Relaxed structures: R-3m Ba3P2O8(0001) on F-43m CdTe(100)

5 cells of Ba3P2O8(0001) on 6 of CdTe(100), with [10-10] along [01-1]; the film is strained by −0.7% and −4.4% in the plane and +2.2% along its normal. The learned potential PET-MAD placed the film on the substrate, for up to three pairs of terminations. DFT then relaxed up to 6 Å on each side of the interface, with the rest of the substrate held and the rest of the film rigid, and the same atoms of each slab alone.

The interface (45 Ba, 42 Cd, 120 O, 30 P and 42 Te atoms), relaxed in r2SCAN+rVV10:
279
Lattice="0 9.2304 0 -13.8457 -4.6152 0 0 0 56" pbc="T T F"
Cd -11.541 -2.312 6.838
Cd -6.926 2.304 6.838
Cd -2.311 6.919 6.838
Te -8.912 -2.307 6.87
Te -13.527 2.308 6.87
Te -9.553 2.311 6.874
Te -4.296 2.308 6.87
Te -0.323 2.311 6.874
Te -4.938 6.926 6.874
Cd -9.23 0.001 8.55
Cd -4.615 0.003 8.554
Cd 0 0.001 8.55
Cd -9.23 4.618 8.554
Cd -4.615 4.616 8.55
Cd 0 4.618 8.554
Te -11.538 -0.013 10.201
Te -6.925 0.015 10.201
Te -2.307 -0.013 10.201
Te -11.54 4.63 10.201
Te -6.922 4.602 10.201
Te -2.309 4.63 10.201
Cd -11.538 -2.308 11.826
Cd -6.923 -2.308 11.826
Cd -11.538 2.308 11.826
Cd -6.923 2.308 11.826
Cd -2.308 2.308 11.826
Cd -2.308 6.923 11.826
Te -9.23 -2.308 13.458
Te -9.23 2.308 13.458
Te -4.615 2.308 13.458
Te 0 2.308 13.458
Te -4.615 6.923 13.458
Te 0 6.923 13.458
Cd -9.23 0 15.089
Cd -4.615 0 15.089
Cd 0 0 15.089
Cd -9.23 4.615 15.089
Cd -4.615 4.615 15.089
Cd 0 4.615 15.089
Te -11.538 0 16.721
Te -6.923 0 16.721
Te -2.308 0 16.721
Te -11.538 4.615 16.721
Te -6.923 4.615 16.721
Te -2.308 4.615 16.721
Cd -11.538 -2.308 18.353
Cd -6.923 -2.308 18.353
Cd -11.538 2.308 18.353
Cd -6.923 2.308 18.353
Cd -2.308 2.308 18.353
Cd -2.308 6.923 18.353
Te -9.23 -2.308 19.985
Te -9.23 2.308 19.985
Te -4.615 2.308 19.985
Te 0 2.308 19.985
Te -4.615 6.923 19.985
Te 0 6.923 19.985
Cd -9.23 0 21.616
Cd -4.615 0 21.616
Cd 0 0 21.616
Cd -9.23 4.615 21.616
Cd -4.615 4.615 21.616
Cd 0 4.615 21.616
Te -6.938 4.553 23.189
Te -2.292 4.556 23.19
Te -11.537 -0.014 23.26
Te -6.911 0.048 23.272
Te -2.319 0.05 23.272
Te -11.538 4.599 23.259
Cd -7.027 6.866 24.742
Cd -2.198 6.869 24.743
Cd -11.568 -2.327 24.906
Cd -11.502 2.289 24.911
Cd -7.005 2.37 24.959
Cd -2.223 2.371 24.958
Cd -4.618 -0.016 26.323
Te -4.613 6.552 26.264
Te -9.215 -2.135 26.482
Te -0.011 7.108 26.485
Te -4.614 2.626 26.604
Te -13.834 -2.525 26.653
Te -9.236 2.083 26.658
Cd -9.076 4.619 27.698
Cd -0.144 4.627 27.689
Ba -7.263 2.254 29.732
Ba -1.924 2.253 29.736
Ba -4.594 6.964 29.745
Ba -10.225 -2.015 29.809
Ba -12.809 2.597 29.806
O -8.635 4.783 29.911
O -0.555 4.783 29.909
O -7.374 -2.296 30.133
O -1.816 6.934 30.134
O -6.142 4.737 30.18
O -3.048 4.737 30.181
O -12.952 -2.204 30.277
O -5.839 0.085 30.329
O -3.35 0.085 30.329
O -11.408 0.302 30.305
O -4.594 2.242 30.341
O -10.082 2.413 30.278
O -11.624 4.916 30.3
O -8.906 0.214 30.381
O -0.281 0.211 30.38
P -7.41 5.487 30.62
P -1.779 5.486 30.62
P -12.89 -3.62 30.866
P -4.594 0.805 30.888
P -10.141 0.997 30.868
O -7.585 5.42 32.148
O -1.603 5.418 32.148
Ba -12.949 -0.576 32.342
Ba -10.085 4.041 32.342
Ba -4.595 3.957 32.313
O -12.839 -3.593 32.402
O -10.111 -2.171 32.434
Ba -7.385 -0.709 32.351
O -4.594 0.801 32.422
O -10.19 1.025 32.404
O -1.844 2.35 32.392
O -12.921 2.443 32.433
O -7.341 2.351 32.391
O -4.594 6.901 32.421
Ba -1.803 8.521 32.35
P -7.354 2.409 33.926
P -1.833 2.408 33.927
P -10.139 -2.167 33.969
P -12.894 2.448 33.968
P -4.594 6.998 33.956
O -8.604 3.158 34.446
O -6.099 3.154 34.445
O -3.088 3.154 34.444
O -0.583 3.158 34.448
O -8.875 -1.453 34.509
O -5.853 -1.495 34.462
O -11.399 -1.436 34.481
O -12.898 1.011 34.526
O -7.357 0.982 34.513
O -1.83 0.982 34.514
O -11.634 3.179 34.48
O -10.135 5.626 34.527
O -4.594 5.573 34.547
O -3.335 7.735 34.462
O -0.312 7.778 34.507
Ba -12.901 -3.704 35.044
Ba -10.132 0.911 35.044
Ba -4.594 0.911 35.044
Ba -7.363 5.526 35.044
Ba -1.825 5.526 35.044
Ba -12.901 -0.627 36.806
Ba -7.363 -0.627 36.806
Ba -10.132 3.988 36.806
Ba -4.594 3.988 36.806
Ba -1.825 8.603 36.806
O -10.131 -0.722 37.337
O -4.593 -0.722 37.337
O -12.9 3.893 37.337
O -7.362 3.893 37.337
O -1.823 3.893 37.337
O -11.394 -2.876 37.382
O -8.872 -2.878 37.379
O -11.641 1.737 37.379
O -8.625 1.74 37.382
O -6.103 1.737 37.379
O -3.086 1.74 37.382
O -0.564 1.737 37.379
O -5.856 6.355 37.382
O -3.333 6.352 37.379
O -0.317 6.355 37.382
P -10.132 -2.153 37.909
P -12.901 2.462 37.909
P -7.362 2.462 37.909
P -1.824 2.462 37.909
P -4.593 7.078 37.909
O -10.13 -2.13 39.442
O -12.899 2.485 39.442
O -7.36 2.485 39.442
O -1.822 2.485 39.442
O -4.591 7.1 39.442
Ba -12.902 -3.704 39.487
O -12.9 -0.663 39.531
O -7.361 -0.663 39.531
Ba -10.133 0.912 39.487
Ba -4.595 0.912 39.487
O -10.131 3.952 39.531
O -4.592 3.952 39.531
Ba -7.364 5.527 39.487
Ba -1.826 5.527 39.487
O -1.823 8.567 39.531
P -12.901 -0.64 41.064
P -7.363 -0.64 41.064
P -10.132 3.975 41.064
P -4.594 3.975 41.064
P -1.824 8.59 41.064
O -12.901 -2.071 41.636
O -7.362 -2.071 41.636
O -11.641 0.085 41.593
O -8.623 0.084 41.592
O -6.103 0.085 41.593
O -3.085 0.084 41.592
O -0.565 0.085 41.593
O -10.132 2.544 41.636
O -4.593 2.544 41.636
O -11.393 4.699 41.592
O -8.872 4.701 41.593
O -5.854 4.699 41.592
O -3.334 4.701 41.593
O -0.316 4.699 41.592
O -1.824 7.159 41.636
Ba -10.132 -2.166 42.167
Ba -12.901 2.45 42.167
Ba -7.363 2.45 42.167
Ba -1.825 2.45 42.167
Ba -4.594 7.065 42.167
Ba -12.901 -3.704 43.928
Ba -10.132 0.911 43.928
Ba -4.594 0.911 43.928
Ba -7.363 5.526 43.928
Ba -1.825 5.526 43.928
O -11.641 -1.34 44.501
O -8.625 -1.337 44.505
O -6.103 -1.34 44.501
O -12.9 0.816 44.46
O -7.362 0.816 44.46
O -1.823 0.816 44.46
O -11.394 3.278 44.505
O -8.872 3.275 44.501
O -5.856 3.278 44.505
O -3.333 3.275 44.501
O -0.317 3.278 44.505
O -10.131 5.431 44.46
O -4.593 5.431 44.46
O -3.086 7.893 44.505
O -0.564 7.891 44.501
P -12.9 -0.614 45.026
P -7.362 -0.614 45.026
P -10.131 4.002 45.026
P -4.593 4.002 45.026
P -1.824 8.617 45.026
O -12.9 -3.749 46.615
Ba -10.134 -2.147 46.623
O -12.897 -0.588 46.564
O -7.359 -0.588 46.564
O -1.82 -0.588 46.564
O -10.131 0.866 46.615
O -4.593 0.866 46.615
Ba -12.904 2.468 46.623
Ba -7.365 2.468 46.623
Ba -1.827 2.468 46.623
O -10.128 4.027 46.564
O -4.589 4.027 46.564
O -7.362 5.482 46.615
O -1.824 5.481 46.615
Ba -4.596 7.084 46.623
P -12.902 -3.704 48.155
P -10.133 0.911 48.155
P -4.595 0.911 48.155
P -7.364 5.526 48.155
P -1.826 5.526 48.155
O -11.653 -2.968 48.685
O -10.136 -0.508 48.748
O -4.598 -0.508 48.748
O -8.884 1.648 48.685
O -3.345 1.648 48.685
O -11.382 1.65 48.681
O -5.843 1.65 48.681
O -0.305 1.65 48.681
O -12.905 4.107 48.748
O -7.367 4.107 48.748
O -1.829 4.107 48.748
O -8.613 6.266 48.681
O -6.115 6.263 48.685
O -3.074 6.266 48.681
O -0.576 6.263 48.685
Ba -12.9 -0.59 49.176
Ba -7.362 -0.59 49.176
Ba -1.823 -0.59 49.176
Ba -10.131 4.025 49.176
Ba -4.592 4.025 49.176

The strained slab of R-3m Ba3P2O8(0001) alone (45 Ba, 120 O and 30 P atoms), relaxed in r2SCAN+rVV10:
195
Lattice="0 9.2304 0 -13.8457 -4.6152 0 0 0 33.6" pbc="T T F"
Ba -10.131 -2.228 7.127
Ba -12.9 2.387 7.127
Ba -7.362 2.387 7.127
Ba -1.823 2.387 7.127
Ba -4.592 7.002 7.127
O -12.901 -2.307 7.526
O -7.362 -2.307 7.525
O -10.132 2.308 7.525
O -4.593 2.308 7.525
O -1.824 6.923 7.525
O -11.382 0.15 7.591
O -5.843 0.15 7.591
O -3.343 0.15 7.59
O -0.305 0.15 7.591
O -8.881 0.15 7.59
O -11.65 4.765 7.589
O -8.612 4.765 7.592
O -6.112 4.765 7.589
O -3.074 4.765 7.592
O -0.574 4.765 7.589
P -12.9 -3.728 8.119
P -10.131 0.887 8.119
P -4.593 0.887 8.119
P -7.362 5.503 8.119
P -1.823 5.503 8.119
O -12.899 -3.684 9.659
O -10.13 -2.231 9.722
Ba -12.901 -0.669 9.662
Ba -7.362 -0.669 9.662
O -10.13 0.932 9.659
O -4.592 0.932 9.659
O -12.899 2.385 9.722
O -7.361 2.385 9.722
O -1.822 2.384 9.722
Ba -10.133 3.946 9.662
Ba -4.594 3.946 9.662
O -7.36 5.547 9.659
O -1.822 5.547 9.659
O -4.592 7 9.722
Ba -1.824 8.561 9.662
P -10.131 -2.201 11.261
P -12.9 2.414 11.262
P -7.362 2.414 11.262
P -1.823 2.414 11.261
P -4.592 7.029 11.262
O -11.387 -1.469 11.783
O -8.874 -1.47 11.783
O -5.849 -1.469 11.783
O -12.9 0.979 11.824
O -7.362 0.979 11.824
O -1.824 0.979 11.824
O -11.643 3.146 11.784
O -8.618 3.146 11.783
O -6.105 3.146 11.784
O -3.08 3.146 11.783
O -0.567 3.146 11.783
O -10.131 5.595 11.824
O -4.593 5.595 11.824
O -3.336 7.761 11.784
O -0.311 7.761 11.783
Ba -12.9 -3.712 12.356
Ba -10.131 0.904 12.356
Ba -4.592 0.904 12.356
Ba -7.362 5.519 12.356
Ba -1.823 5.519 12.356
Ba -12.9 -0.635 14.117
Ba -7.362 -0.635 14.117
Ba -10.131 3.98 14.117
Ba -4.592 3.98 14.117
Ba -1.823 8.596 14.117
O -10.13 -0.73 14.649
O -4.591 -0.73 14.649
O -12.899 3.885 14.649
O -7.361 3.885 14.649
O -1.822 3.885 14.649
O -11.393 -2.883 14.694
O -8.871 -2.886 14.69
O -11.64 1.729 14.69
O -8.623 1.732 14.694
O -6.101 1.729 14.69
O -3.085 1.732 14.694
O -0.563 1.729 14.69
O -5.854 6.347 14.694
O -3.332 6.345 14.69
O -0.316 6.347 14.694
P -10.13 -2.16 15.221
P -12.899 2.455 15.221
P -7.361 2.455 15.221
P -1.823 2.455 15.221
P -4.592 7.07 15.221
Ba -12.901 -3.711 16.798
O -10.128 -2.138 16.753
O -12.898 -0.671 16.843
O -7.36 -0.671 16.843
Ba -10.132 0.904 16.798
Ba -4.594 0.904 16.798
O -12.898 2.478 16.753
O -7.359 2.478 16.753
O -1.821 2.478 16.753
O -10.129 3.945 16.843
O -4.591 3.945 16.843
Ba -7.363 5.519 16.798
Ba -1.825 5.519 16.798
O -4.59 7.093 16.753
O -1.822 8.56 16.843
P -12.9 -0.648 18.375
P -7.361 -0.648 18.375
P -10.131 3.967 18.375
P -4.592 3.967 18.375
P -1.823 8.582 18.375
O -12.899 -2.079 18.947
O -7.361 -2.079 18.947
O -11.64 0.078 18.905
O -8.622 0.076 18.903
O -6.102 0.078 18.905
O -3.084 0.076 18.903
O -0.564 0.078 18.905
O -10.13 2.537 18.947
O -4.592 2.537 18.947
O -11.391 4.692 18.903
O -8.871 4.693 18.905
O -5.853 4.692 18.903
O -3.333 4.693 18.905
O -0.315 4.691 18.903
O -1.823 7.152 18.947
Ba -10.131 -2.173 19.478
Ba -12.9 2.442 19.478
Ba -7.362 2.442 19.478
Ba -1.823 2.442 19.478
Ba -4.592 7.057 19.478
Ba -12.9 -3.712 21.239
Ba -10.131 0.904 21.239
Ba -4.592 0.904 21.239
Ba -7.362 5.519 21.239
Ba -1.823 5.519 21.239
O -11.64 -1.347 21.812
O -8.623 -1.345 21.816
O -6.101 -1.347 21.812
O -12.899 0.809 21.771
O -7.361 0.809 21.771
O -1.822 0.809 21.771
O -11.393 3.27 21.816
O -8.871 3.268 21.812
O -5.854 3.27 21.816
O -3.332 3.268 21.812
O -0.316 3.27 21.816
O -10.13 5.424 21.771
O -4.591 5.424 21.771
O -3.085 7.886 21.816
O -0.563 7.883 21.812
P -12.899 -0.621 22.337
P -7.361 -0.621 22.337
P -10.13 3.994 22.337
P -4.591 3.994 22.337
P -1.822 8.609 22.337
O -12.899 -3.757 23.926
Ba -10.133 -2.154 23.935
O -12.896 -0.596 23.875
O -7.357 -0.596 23.875
O -1.819 -0.596 23.875
O -10.13 0.859 23.926
O -4.592 0.859 23.926
Ba -12.902 2.461 23.935
Ba -7.364 2.461 23.935
Ba -1.826 2.461 23.935
O -10.126 4.019 23.875
O -4.588 4.019 23.875
O -7.361 5.474 23.926
O -1.823 5.474 23.926
Ba -4.595 7.076 23.935
P -12.901 -3.712 25.466
P -10.132 0.903 25.466
P -4.593 0.903 25.466
P -7.363 5.518 25.466
P -1.824 5.518 25.466
O -11.652 -2.975 25.996
O -11.38 1.643 25.992
O -8.883 1.64 25.996
O -5.842 1.643 25.992
O -3.344 1.64 25.996
O -0.304 1.643 25.992
O -8.611 6.258 25.992
O -6.113 6.255 25.996
O -3.073 6.258 25.992
O -0.575 6.255 25.996
O -10.135 -0.516 26.059
O -4.597 -0.516 26.059
O -12.904 4.099 26.059
O -7.366 4.099 26.059
O -1.828 4.099 26.059
Ba -12.899 -0.598 26.487
Ba -7.36 -0.598 26.487
Ba -1.822 -0.598 26.487
Ba -10.13 4.017 26.487
Ba -4.591 4.017 26.487

The interface (45 Ba, 42 Cd, 120 O, 30 P and 42 Te atoms), relaxed in r2SCAN+rVV10:
279
Lattice="0 9.2304 0 -13.8457 -4.6152 0 0 0 60.48" pbc="T T F"
Te -9.255 2.299 7.502
Te -0.024 2.299 7.502
Te -4.64 6.915 7.502
Cd -13.844 -4.02 9.573
Cd -13.833 -0.595 9.563
Cd -4.602 -0.595 9.563
Cd -9.229 0.595 9.573
Cd -9.217 4.02 9.563
Cd -4.614 5.21 9.573
Te -11.536 0.007 11.098
Te -6.919 0.006 11.087
Te -2.306 0.007 11.098
Te -11.534 4.622 11.087
Te -6.921 4.622 11.098
Te -2.304 4.622 11.087
Cd -11.514 -2.304 12.742
Cd -6.944 -2.295 12.744
Cd -11.56 2.32 12.744
Cd -6.899 2.311 12.742
Cd -2.329 2.32 12.744
Cd -2.283 6.926 12.742
Te -9.23 -2.308 14.364
Te -9.23 2.308 14.364
Te -4.615 2.308 14.364
Te 0 2.308 14.364
Te -4.615 6.923 14.364
Te 0 6.923 14.364
Cd -9.23 0 15.996
Cd -4.615 0 15.996
Cd 0 0 15.996
Cd -9.23 4.615 15.996
Cd -4.615 4.615 15.996
Cd 0 4.615 15.996
Te -11.538 0 17.628
Te -6.923 0 17.628
Te -2.308 0 17.628
Te -11.538 4.615 17.628
Te -6.923 4.615 17.628
Te -2.308 4.615 17.628
Cd -11.538 -2.308 19.26
Cd -6.923 -2.308 19.26
Cd -11.538 2.308 19.26
Cd -6.923 2.308 19.26
Cd -2.308 2.308 19.26
Cd -2.308 6.923 19.26
Te -9.23 -2.308 20.891
Te -9.23 2.308 20.891
Te -4.615 2.308 20.891
Te 0 2.308 20.891
Te -4.615 6.923 20.891
Te 0 6.923 20.891
Cd -9.23 0 22.523
Cd -4.615 0 22.523
Cd 0 0 22.523
Cd -9.23 4.615 22.523
Cd -4.615 4.615 22.523
Cd 0 4.615 22.523
Te -11.538 0 24.155
Te -6.923 0 24.155
Te -2.308 0 24.155
Te -11.538 4.615 24.155
Te -6.923 4.615 24.155
Te -2.308 4.615 24.155
Cd -11.52 -2.285 25.783
Cd -11.551 2.287 25.78
Cd -6.926 2.332 25.791
Cd -2.303 2.289 25.778
Cd -6.922 6.899 25.788
Cd -2.324 6.944 25.783
Te -13.83 -2.455 27.408
Te -9.253 2.429 27.417
Te -4.601 2.375 27.417
Te -0.022 6.763 27.42
Te -9.22 -2.223 27.455
Te -4.62 6.949 27.46
Cd -8.59 0.126 28.919
Cd -5.242 0.055 28.924
Cd -13.211 4.427 28.925
Cd -0.647 4.422 28.947
Cd -9.922 4.736 28.985
Cd -3.938 4.666 28.996
Te -6.912 0.367 31.007
Te -2.268 4.46 31.098
Te -11.602 4.563 31.079
Ba -7.102 -2.206 33.624
Ba -12.649 -2.145 33.619
Ba -9.854 2.41 33.62
Ba -4.345 2.42 33.614
Ba -1.556 7.089 33.62
O -9.878 -2.263 34.031
O -12.637 2.374 34.04
O -1.566 2.378 34.045
O -4.325 6.968 34.029
O -11.395 0.21 34.098
O -8.346 0.187 34.119
O -5.849 0.191 34.123
O -2.81 0.215 34.097
O -0.308 0.223 34.086
O -7.101 2.346 34.07
O -11.131 4.808 34.102
O -8.631 4.804 34.078
O -5.573 4.806 34.087
O -3.072 4.808 34.1
O -0.051 4.835 34.086
P -12.645 0.951 34.624
P -1.56 0.953 34.626
P -9.873 5.547 34.62
P -4.328 5.549 34.62
P -7.1 0.924 34.66
O -12.633 -2.177 36.237
O -7.101 -2.193 36.237
Ba -9.882 -0.627 36.176
Ba -4.318 -0.626 36.177
O -12.653 0.982 36.164
O -7.102 0.959 36.196
O -1.553 0.982 36.166
O -9.868 2.427 36.231
O -4.336 2.429 36.229
Ba -12.648 4.003 36.174
Ba -7.101 4.004 36.175
Ba -1.557 4.007 36.175
O -9.867 5.583 36.159
O -4.328 5.588 36.159
O -1.568 7.055 36.239
P -7.101 -2.153 37.776
P -12.639 -2.15 37.777
P -9.871 2.462 37.77
P -4.332 2.463 37.769
P -1.563 7.081 37.779
O -12.64 -3.585 38.34
O -11.383 -1.419 38.303
O -8.358 -1.421 38.296
O -5.843 -1.421 38.295
O -9.873 1.029 38.338
O -4.33 1.03 38.336
O -11.127 3.197 38.29
O -8.614 3.196 38.293
O -5.588 3.196 38.292
O -3.075 3.197 38.289
O -0.05 3.197 38.298
O -7.101 5.644 38.345
O -1.562 5.646 38.341
O -2.819 7.812 38.305
O -0.306 7.813 38.3
Ba -12.639 0.954 38.873
Ba -7.101 0.954 38.873
Ba -1.563 0.954 38.873
Ba -9.87 5.569 38.873
Ba -4.332 5.569 38.873
Ba -9.87 -0.584 40.635
Ba -4.332 -0.584 40.635
Ba -12.639 4.031 40.635
Ba -7.101 4.031 40.635
Ba -1.563 4.031 40.635
O -11.379 -2.835 41.208
O -12.638 -0.679 41.166
O -7.1 -0.679 41.166
O -11.132 1.782 41.211
O -8.61 1.78 41.208
O -5.594 1.782 41.211
O -3.072 1.78 41.208
O -0.056 1.782 41.211
O -9.869 3.936 41.166
O -4.331 3.936 41.166
O -8.363 6.398 41.211
O -5.841 6.395 41.208
O -2.825 6.398 41.211
O -0.303 6.395 41.208
O -1.562 8.551 41.166
P -12.639 -2.11 41.738
P -7.101 -2.11 41.738
P -9.87 2.505 41.738
P -4.331 2.505 41.738
P -1.562 7.12 41.738
O -12.637 -2.087 43.271
O -7.099 -2.087 43.271
Ba -12.64 0.954 43.316
Ba -7.102 0.954 43.316
Ba -1.564 0.954 43.316
O -9.868 2.528 43.271
O -4.329 2.528 43.271
Ba -9.871 5.57 43.316
Ba -4.333 5.57 43.316
O -1.56 7.143 43.271
O -9.869 -0.62 43.36
O -4.331 -0.62 43.36
O -12.638 3.995 43.36
O -7.1 3.995 43.36
O -1.561 3.995 43.36
P -9.87 -0.598 44.893
P -4.332 -0.598 44.893
P -12.639 4.018 44.893
P -7.101 4.018 44.893
P -1.563 4.018 44.893
O -11.131 0.127 45.421
O -8.611 0.128 45.422
O -5.593 0.127 45.421
O -3.072 0.128 45.422
O -0.054 0.127 45.421
O -11.38 4.743 45.422
O -8.362 4.742 45.421
O -5.841 4.743 45.422
O -2.823 4.742 45.421
O -0.303 4.743 45.422
O -9.87 -2.028 45.465
O -12.639 2.587 45.465
O -7.101 2.587 45.465
O -1.562 2.587 45.465
O -4.332 7.202 45.465
Ba -12.639 -2.123 45.996
Ba -7.101 -2.123 45.996
Ba -9.87 2.492 45.996
Ba -4.332 2.492 45.996
Ba -1.563 7.108 45.996
Ba -12.639 0.954 47.757
Ba -7.101 0.954 47.757
Ba -1.563 0.954 47.757
Ba -9.87 5.569 47.757
Ba -4.332 5.569 47.757
O -12.638 -3.756 48.289
O -11.132 -1.294 48.334
O -8.61 -1.297 48.33
O -5.594 -1.294 48.334
O -9.869 0.859 48.289
O -4.331 0.859 48.289
O -11.379 3.318 48.33
O -8.363 3.321 48.334
O -5.841 3.318 48.33
O -2.825 3.321 48.334
O -0.303 3.318 48.33
O -7.1 5.474 48.289
O -1.562 5.474 48.289
O -3.072 7.933 48.33
O -0.056 7.936 48.334
P -9.869 -0.571 48.855
P -4.331 -0.571 48.855
P -12.638 4.045 48.855
P -7.1 4.045 48.855
P -1.562 4.045 48.855
O -9.866 -0.546 50.392
O -4.328 -0.546 50.392
O -12.639 0.909 50.444
O -7.1 0.909 50.444
O -1.562 0.909 50.444
O -12.635 4.069 50.392
O -7.097 4.069 50.392
O -1.559 4.069 50.392
O -9.87 5.524 50.444
O -4.331 5.524 50.444
Ba -12.642 -2.104 50.452
Ba -7.103 -2.104 50.452
Ba -9.873 2.511 50.452
Ba -4.334 2.511 50.452
Ba -1.565 7.126 50.452
P -12.64 0.954 51.984
P -7.102 0.954 51.984
P -1.564 0.954 51.984
P -9.871 5.569 51.984
P -4.333 5.569 51.984
O -11.12 -2.922 52.51
O -11.391 1.69 52.514
O -8.351 1.693 52.51
O -5.853 1.69 52.514
O -2.812 1.693 52.51
O -0.315 1.69 52.514
O -8.622 6.306 52.514
O -5.582 6.308 52.51
O -3.084 6.306 52.514
O -0.043 6.308 52.51
O -12.644 -0.466 52.577
O -7.105 -0.466 52.577
O -1.567 -0.466 52.577
O -9.875 4.15 52.577
O -4.336 4.15 52.577
Ba -9.869 -0.547 53.005
Ba -4.331 -0.547 53.005
Ba -12.638 4.068 53.005
Ba -7.1 4.068 53.005
Ba -1.562 4.068 53.005
